Relaxed surfaces of AlN (Fm-3m)

Miller indices refer to the conventional cell with roughly a = 4.0 Å. A slab's termination, or an adsorbate's site, needn't be the most stable one. Unless it was free, the lattice is the bulk crystal's, which may come from another functional.

A (100) slab (8 Al and 8 N atoms), relaxed in r2SCAN+rVV10:
16
Lattice="2.8483 0 0 0 2.8483 0 0 0 28.0182" pbc="T T F"
N 1.424 1.424 6.9
Al 0 0 6.969
N 0 0 8.964
Al 1.424 1.424 8.953
Al 0 0 10.981
N 1.424 1.424 10.979
N 0 0 12.999
Al 1.424 1.424 12.999
Al 0 0 15.019
N 1.424 1.424 15.019
N 0 0 17.039
Al 1.424 1.424 17.037
Al 0 0 19.065
N 1.424 1.424 19.054
Al 1.424 1.424 21.049
N 0 0 21.118

A (100) slab (11 Al and 11 N atoms), relaxed in r2SCAN+rVV10 with the first 6 atoms held:
22
Lattice="2.8483 0 0 0 2.8483 0 0 0 34.0602" pbc="T T F"
Al 0 0 15.016
N 1.424 1.424 15.016
N 0 0 17.03
Al 1.424 1.424 17.03
Al 0 0 19.044
N 1.424 1.424 19.044
N 1.424 1.424 6.9
Al 0 0 6.969
N 0 0 8.964
Al 1.424 1.424 8.953
Al 0 0 10.981
N 1.424 1.424 10.979
N 0 0 12.999
Al 1.424 1.424 12.999
N 0 0 21.061
Al 1.424 1.424 21.061
Al 0 0 23.079
N 1.424 1.424 23.081
N 0 0 25.096
Al 1.424 1.424 25.107
Al 0 0 27.091
N 1.424 1.424 27.161
